Relaxed surfaces of ScGa3 (Pm-3m)

Miller indices refer to the conventional cell with roughly a = 4.1 Å. A slab's termination, or an adsorbate's site, needn't be the most stable one. Unless it was free, the lattice is the bulk crystal's, which may come from another functional.

A (111) slab (21 Ga and 7 Sc atoms), relaxed in r2SCAN:
28
Lattice="5.7596 0 0 2.8798 4.988 0 0 0 29.0081" pbc="T T F"
Ga 2.88 0.024 7.242
Ga 1.461 2.482 7.242
Ga 4.299 2.482 7.242
Sc 0 0 7.52
Ga 1.48 0.854 9.725
Ga 4.28 0.854 9.725
Ga 2.88 3.279 9.725
Sc 5.76 3.325 9.872
Ga 5.76 1.649 12.146
Sc 2.88 1.663 12.148
Ga 4.308 4.164 12.146
Ga 7.212 4.164 12.146
Sc 0 0 14.504
Ga 2.88 0 14.504
Ga 1.44 2.494 14.504
Ga 4.32 2.494 14.504
Ga 1.428 0.824 16.862
Ga 4.332 0.824 16.862
Ga 2.88 3.339 16.862
Sc 5.76 3.325 16.861
Sc 2.88 1.663 19.136
Ga 5.76 1.709 19.283
Ga 4.36 4.133 19.283
Ga 7.159 4.133 19.283
Sc 0 0 21.489
Ga 4.341 2.506 21.766
Ga 7.179 2.506 21.766
Ga 5.76 4.964 21.766

A (110) slab (30 Ga and 10 Sc atoms), relaxed in r2SCAN:
40
Lattice="5.7596 0 0 0 8.1453 0 0 0 29.2991" pbc="T T F"
Ga 1.491 6.109 7.605
Ga 4.268 6.109 7.605
Ga 2.88 0.014 8.588
Ga 2.88 4.058 8.588
Sc 0 4.141 8.998
Sc 0 8.077 8.998
Ga 1.502 2.036 10.077
Ga 4.258 2.036 10.077
Ga 1.547 6.109 10.336
Ga 4.213 6.109 10.336
Ga 0 0.053 11.765
Sc 2.88 0.053 11.754
Ga 0 4.02 11.765
Sc 2.88 4.02 11.754
Ga 1.452 2.036 13.216
Ga 4.308 2.036 13.216
Ga 1.449 6.109 13.209
Ga 4.311 6.109 13.209
Sc 0 0 14.65
Ga 2.88 0 14.65
Sc 0 4.073 14.65
Ga 2.88 4.073 14.65
Ga 1.449 2.036 16.09
Ga 4.311 2.036 16.09
Ga 1.452 6.109 16.084
Ga 4.308 6.109 16.084
Ga 0 4.126 17.534
Sc 2.88 4.126 17.545
Ga 0 8.092 17.534
Sc 2.88 8.092 17.545
Ga 1.547 2.036 18.963
Ga 4.213 2.036 18.963
Ga 1.502 6.109 19.222
Ga 4.258 6.109 19.222
Sc 0 0.069 20.301
Sc 0 4.004 20.301
Ga 2.88 4.087 20.711
Ga 2.88 8.131 20.711
Ga 1.491 2.036 21.694
Ga 4.268 2.036 21.694

A (221) slab (48 Ga and 16 Sc atoms), relaxed in r2SCAN:
64
Lattice="5.7596 0 0 0 17.2789 0 0 0 25.7604" pbc="T T F"
Ga 1.401 1.203 7.573
Ga 4.359 1.203 7.573
Ga 0 16.179 7.921
Ga 2.88 7.505 7.989
Sc 0 7.624 8.194
Sc 2.88 16.247 8.25
Ga 1.448 13.823 8.615
Ga 4.312 13.823 8.615
Ga 1.431 5.269 8.735
Ga 4.329 5.269 8.735
Ga 0 2.971 8.965
Ga 2.88 11.564 9.277
Sc 2.88 2.859 9.499
Sc 0 11.542 9.519
Ga 1.499 9.15 9.968
Ga 4.261 9.15 9.968
Ga 1.394 0.448 10.181
Ga 4.366 0.448 10.181
Ga 0 6.724 10.84
Ga 2.88 15.293 10.843
Sc 2.88 6.721 10.941
Sc 0 15.347 10.934
Ga 1.406 4.337 11.469
Ga 4.353 4.337 11.469
Ga 1.474 12.964 11.488
Ga 4.286 12.964 11.488
Ga 0 10.529 12.137
Sc 0 1.925 12.173
Ga 2.88 1.954 12.168
Sc 2.88 10.544 12.172
Ga 1.431 8.178 12.835
Ga 4.328 8.178 12.835
Ga 1.431 16.78 12.926
Ga 4.328 16.78 12.926
Ga 2.88 5.725 13.593
Sc 0 5.755 13.588
Ga 0 14.429 13.623
Sc 2.88 14.415 13.588
Ga 1.406 3.343 14.291
Ga 4.353 3.343 14.291
Ga 1.474 11.995 14.273
Ga 4.286 11.995 14.273
Sc 2.88 0.958 14.82
Sc 0 9.611 14.827
Ga 0 0.956 14.921
Ga 2.88 9.666 14.917
Ga 1.394 7.232 15.579
Ga 4.366 7.232 15.579
Ga 1.499 15.808 15.793
Ga 4.261 15.808 15.793
Sc 0 13.417 16.242
Sc 2.88 4.821 16.261
Ga 2.88 13.395 16.484
Ga 0 4.709 16.796
Ga 1.431 2.41 17.026
Ga 4.329 2.41 17.026
Ga 1.448 11.136 17.145
Ga 4.312 11.136 17.145
Sc 2.88 8.712 17.511
Sc 0 0.055 17.566
Ga 2.88 0.175 17.772
Ga 0 8.78 17.839
Ga 1.401 6.477 18.188
Ga 4.359 6.477 18.188

A (211) slab (42 Ga and 14 Sc atoms), relaxed in r2SCAN:
56
Lattice="5.7596 0 0 0 14.1081 0 0 0 26.5386" pbc="T T F"
Ga 1.332 0.064 7.667
Ga 4.427 0.064 7.667
Ga 2.88 2.388 8.037
Ga 2.88 9.645 8.26
Sc 0 2.393 8.404
Sc 0 9.403 8.396
Ga 1.503 4.742 8.9
Ga 4.257 4.742 8.9
Ga 1.402 11.793 8.912
Ga 4.357 11.793 8.912
Ga 0 6.917 9.66
Sc 2.88 7.115 9.817
Ga 0 0.043 10.103
Sc 2.88 14.079 10.057
Ga 1.496 2.405 10.748
Ga 4.263 2.405 10.748
Ga 1.446 9.407 10.767
Ga 4.314 9.407 10.767
Ga 2.88 4.739 11.495
Ga 2.88 11.696 11.538
Sc 0 4.688 11.609
Sc 0 11.755 11.664
Ga 1.431 7.068 12.342
Ga 4.329 7.068 12.342
Ga 1.466 14.077 12.509
Ga 4.294 14.077 12.509
Ga 0 2.351 13.269
Sc 2.88 2.351 13.269
Ga 0 9.405 13.269
Sc 2.88 9.405 13.269
Ga 1.466 4.734 14.03
Ga 4.294 4.734 14.03
Ga 1.431 11.742 14.197
Ga 4.329 11.742 14.197
Sc 0 0.015 14.929
Sc 0 7.056 14.875
Ga 2.88 7.115 15.001
Ga 2.88 14.072 15.044
Ga 1.496 2.297 15.79
Ga 4.263 2.297 15.79
Ga 1.446 9.403 15.772
Ga 4.314 9.403 15.772
Ga 0 4.659 16.436
Sc 2.88 4.732 16.481
Sc 2.88 11.696 16.722
Ga 0 11.893 16.879
Ga 1.402 7.017 17.626
Ga 4.357 7.017 17.626
Ga 1.503 14.069 17.638
Ga 4.257 14.069 17.638
Sc 0 2.31 18.135
Sc 0 9.407 18.142
Ga 2.88 9.165 18.279
Ga 2.88 2.315 18.502
Ga 1.332 4.639 18.872
Ga 4.427 4.639 18.872
